Relaxed structures from a DFT study of CNC adsorbed on Co(0001)

They can include metastable forms and reference structures, such as a clean host or a free molecule. Learned potentials proposed many of the starting structures, and made any amorphous part.

A slab (C2Co64N, net moment 101.6 μB), relaxed in rev-vdW-DF2 with the first 32 atoms held:
67
Lattice="9.913 0 0 -4.9565 8.5849 0 0 0 20" pbc="T T F"
Co 0 1.431 6
Co 2.478 1.431 6
Co 4.957 1.431 6
Co 7.435 1.431 6
Co -1.239 3.577 6
Co 1.239 3.577 6
Co 3.717 3.577 6
Co 6.196 3.577 6
Co -2.478 5.723 6
Co 0 5.723 6
Co 2.478 5.723 6
Co 4.957 5.723 6
Co -3.717 7.87 6
Co -1.239 7.87 6
Co 1.239 7.87 6
Co 3.717 7.87 6
Co 1.239 0.715 8.001
Co 3.717 0.715 8.001
Co 6.196 0.715 8.001
Co 8.674 0.715 8.001
Co 0 2.862 8.001
Co 2.478 2.862 8.001
Co 4.957 2.862 8.001
Co 7.435 2.862 8.001
Co -1.239 5.008 8.001
Co 1.239 5.008 8.001
Co 3.717 5.008 8.001
Co 6.196 5.008 8.001
Co -2.478 7.154 8.001
Co 0 7.154 8.001
Co 2.478 7.154 8.001
Co 4.957 7.154 8.001
Co 2.481 1.411 10.027
Co 7.444 1.428 10.035
Co -1.241 3.571 10.034
Co 1.217 3.59 9.994
Co 3.736 3.584 10.027
Co 6.203 3.584 10.026
Co -2.476 5.722 10.042
Co 0.004 5.727 10.034
Co 4.958 5.716 10.047
Co -3.71 7.872 10.047
Co -1.242 7.86 10.026
Co 1.246 7.862 10.035
Co 3.726 7.865 10.043
Co 0.021 1.418 10.058
Co 4.959 1.429 10.053
Co 2.5 5.712 10.058
Co 2.396 2.909 11.89
Co 3.761 0.677 12.025
Co 6.212 0.706 11.97
Co 8.694 0.708 11.981
Co 5.012 2.843 12.025
Co -0.042 2.869 11.964
Co 7.434 2.85 11.975
Co -1.236 5.006 11.973
Co 1.212 5.04 11.964
Co 6.216 5.012 11.982
Co -2.472 7.134 11.982
Co 2.495 7.141 11.981
Co 0.009 7.161 11.975
Co 4.963 7.15 11.98
Co 1.243 0.703 12.12
Co 3.731 5.011 12.12
C 2.559 1.503 13.215
C 3.695 3.47 13.216
N 2.846 2.649 13.891

A slab (C2Co64N, net moment 101.8 μB), relaxed in rev-vdW-DF2 with the first 32 atoms held:
67
Lattice="9.913 0 0 -4.9565 8.5849 0 0 0 20" pbc="T T F"
Co 0 1.431 6
Co 2.478 1.431 6
Co 4.957 1.431 6
Co 7.435 1.431 6
Co -1.239 3.577 6
Co 1.239 3.577 6
Co 3.717 3.577 6
Co 6.196 3.577 6
Co -2.478 5.723 6
Co 0 5.723 6
Co 2.478 5.723 6
Co 4.957 5.723 6
Co -3.717 7.87 6
Co -1.239 7.87 6
Co 1.239 7.87 6
Co 3.717 7.87 6
Co 1.239 0.715 8.001
Co 3.717 0.715 8.001
Co 6.196 0.715 8.001
Co 8.674 0.715 8.001
Co 0 2.862 8.001
Co 2.478 2.862 8.001
Co 4.957 2.862 8.001
Co 7.435 2.862 8.001
Co -1.239 5.008 8.001
Co 1.239 5.008 8.001
Co 3.717 5.008 8.001
Co 6.196 5.008 8.001
Co -2.478 7.154 8.001
Co 0 7.154 8.001
Co 2.478 7.154 8.001
Co 4.957 7.154 8.001
Co 0.003 1.43 10.03
Co 2.486 1.429 10.02
Co 4.973 1.4 10.016
Co 7.431 1.421 10.048
Co -1.237 3.583 10.016
Co 1.235 3.578 10.034
Co 3.704 3.597 10.018
Co 6.214 3.582 10.037
Co -2.465 5.712 10.016
Co 0.012 5.725 10.041
Co 2.49 5.72 10.049
Co 4.951 5.715 10.049
Co -3.713 7.862 10.031
Co -1.235 7.857 10.034
Co 1.247 7.872 10.05
Co 3.72 7.864 10.031
Co 4.855 2.797 11.917
Co 1.244 0.716 11.963
Co 3.693 0.673 11.961
Co 8.692 0.704 11.97
Co 7.483 2.827 12.031
Co -0.006 2.861 11.972
Co 2.433 2.859 11.963
Co -1.248 4.998 11.961
Co 1.25 5.011 11.981
Co 6.19 5.064 12.033
Co -2.478 7.142 11.97
Co 0.011 7.16 11.982
Co 2.486 7.155 11.988
Co 4.957 7.171 11.972
Co 6.224 0.724 12.131
Co 3.74 5.019 12.135
C 6.178 2.253 13.257
C 5.049 4.208 13.254
N 5.33 3.065 13.932

A slab (C2Co64N, net moment 102.2 μB), relaxed in rev-vdW-DF2 with the first 32 atoms held:
67
Lattice="9.913 0 0 -4.9565 8.5849 0 0 0 20" pbc="T T F"
Co 0 1.431 6
Co 2.478 1.431 6
Co 4.957 1.431 6
Co 7.435 1.431 6
Co -1.239 3.577 6
Co 1.239 3.577 6
Co 3.717 3.577 6
Co 6.196 3.577 6
Co -2.478 5.723 6
Co 0 5.723 6
Co 2.478 5.723 6
Co 4.957 5.723 6
Co -3.717 7.87 6
Co -1.239 7.87 6
Co 1.239 7.87 6
Co 3.717 7.87 6
Co 1.239 0.715 8.001
Co 3.717 0.715 8.001
Co 6.196 0.715 8.001
Co 8.674 0.715 8.001
Co 0 2.862 8.001
Co 2.478 2.862 8.001
Co 4.957 2.862 8.001
Co 7.435 2.862 8.001
Co -1.239 5.008 8.001
Co 1.239 5.008 8.001
Co 3.717 5.008 8.001
Co 6.196 5.008 8.001
Co -2.478 7.154 8.001
Co 0 7.154 8.001
Co 2.478 7.154 8.001
Co 4.957 7.154 8.001
Co 0.005 1.423 10.033
Co 2.481 1.425 10.035
Co 4.957 1.43 10.034
Co 7.435 1.433 10.04
Co -1.232 3.573 10.025
Co 1.245 3.573 10.031
Co 3.724 3.578 10.035
Co 6.201 3.582 10.05
Co -2.462 5.714 10.041
Co 0.007 5.719 10.024
Co 2.487 5.723 10.033
Co -1.24 7.862 10.049
Co 1.237 7.869 10.04
Co 3.711 7.873 10.009
Co 4.964 5.732 10.05
Co -3.721 7.859 10.05
Co 1.248 0.726 11.981
Co 3.726 0.72 11.97
Co 6.194 0.717 11.974
Co 8.673 0.725 11.964
Co 0.017 2.848 11.963
Co 7.446 2.846 11.978
Co 2.485 2.858 11.968
Co 4.956 2.852 11.97
Co -1.139 4.951 12.036
Co 1.259 5 11.963
Co 3.713 4.995 11.981
Co 0.019 7.152 11.977
Co 2.47 7.15 11.963
Co 4.87 7.204 12.044
Co 6.186 4.976 12.054
Co -2.455 7.178 12.054
C -2.232 5.582 13.258
C 5.89 6.62 13.332
N -3.113 6.099 14.158
